Relaxed crystal structures

CrTiO4 (I41md), relaxed in r2SCANh:
{"group": "I4_1md", "cell": {"a": 6.338, "c": 5.867}, "sites": [["Ti", "4a", 0, 0, 0], ["Cr", "4a", 0, 0, 0.5046], ["O", "8b", 0, 0.297, 0.5039], ["O", "8b", 0, 0.3046, -0.0002]]}
